Relaxed structures: Sr3Ag2Zn2P4

One point defect at a time was put into Sr3Ag2Zn2P4: P vacancy (4-fold site); Ag vacancy. The perfect cell has 33 atoms. Its lattice was held, and the atoms relaxed.

Sr3Ag2Zn2P4 (P-3m1), relaxed in PBEsol:
{"group": "P-3m1", "cell": {"a": 4.243, "c": 15.201}, "sites": [["Ag", "2d", "1/3", "2/3", 0.1395], ["P", "2d", "1/3", "2/3", 0.3982], ["P", "2d", "1/3", "2/3", 0.8626], ["Sr", "1a", 0, 0, 0], ["Sr", "2c", 0, 0, 0.2769], ["Zn", "2d", "1/3", "2/3", 0.5596]]}

A neutral P vacancy (4-fold site) in Sr3Ag2Zn2P4 (P-3m1), 33-atom cell, relaxed in PBEsol:
{"group": "P31m", "cell": {"a": 7.349, "c": 15.201}, "sites": [["Ag", "1a", 0, 0, 0.144], ["Ag", "2b", "1/3", "2/3", 0.1416], ["Ag", "3c", 0, 0.3339, 0.8601], ["P", "1a", 0, 0, 0.8641], ["P", "2b", "1/3", "2/3", 0.3998], ["P", "2b", "1/3", "2/3", 0.8637], ["P", "3c", 0, 0.3296, 0.6005], ["P", "3c", 0, 0.3326, 0.1415], ["Sr", "3c", 0, 0.6617, 0.2797], ["Sr", "3c", 0, 0.667, 0.001], ["Sr", "3c", 0, 0.6694, 0.7208], ["Zn", "1a", 0, 0, 0.523], ["Zn", "2b", "1/3", "2/3", 0.5605], ["Zn", "3c", 0, 0.3462, 0.4429]]}

A neutral Ag vacancy in Sr3Ag2Zn2P4 (P-3m1), 33-atom cell, relaxed in PBEsol:
{"group": "P31m", "cell": {"a": 7.349, "c": 15.201}, "sites": [["Ag", "2b", "1/3", "2/3", 0.1404], ["Ag", "3c", 0, 0.3348, 0.8639], ["P", "1a", 0, 0, 0.3987], ["P", "1a", 0, 0, 0.8627], ["P", "2b", "1/3", "2/3", 0.3957], ["P", "2b", "1/3", "2/3", 0.8629], ["P", "3c", 0, 0.3305, 0.1379], ["P", "3c", 0, 0.3335, 0.601], ["Sr", "3c", 0, 0.6665, 0.7226], ["Sr", "3c", 0, 0.6777, 0.0077], ["Sr", "3c", 0, 0.6784, 0.2716], ["Zn", "1a", 0, 0, 0.5588], ["Zn", "2b", "1/3", "2/3", 0.5569], ["Zn", "3c", 0, 0.336, 0.4382]]}

A neutral Ag vacancy in Sr3Ag2Zn2P4 (P-3m1), 33-atom cell, relaxed in r2SCAN:
{"group": "P31m", "cell": {"a": 7.432, "c": 15.37}, "sites": [["Ag", "2b", "1/3", "2/3", 0.1398], ["Ag", "3c", 0, 0.335, 0.8643], ["P", "1a", 0, 0, 0.3989], ["P", "1a", 0, 0, 0.863], ["P", "2b", "1/3", "2/3", 0.3966], ["P", "2b", "1/3", "2/3", 0.8629], ["P", "3c", 0, 0.3317, 0.1376], ["P", "3c", 0, 0.3335, 0.6006], ["Sr", "3c", 0, 0.6665, 0.7228], ["Sr", "3c", 0, 0.678, 0.0077], ["Sr", "3c", 0, 0.6782, 0.2713], ["Zn", "1a", 0, 0, 0.5576], ["Zn", "2b", "1/3", "2/3", 0.5561], ["Zn", "3c", 0, 0.3361, 0.4391]]}
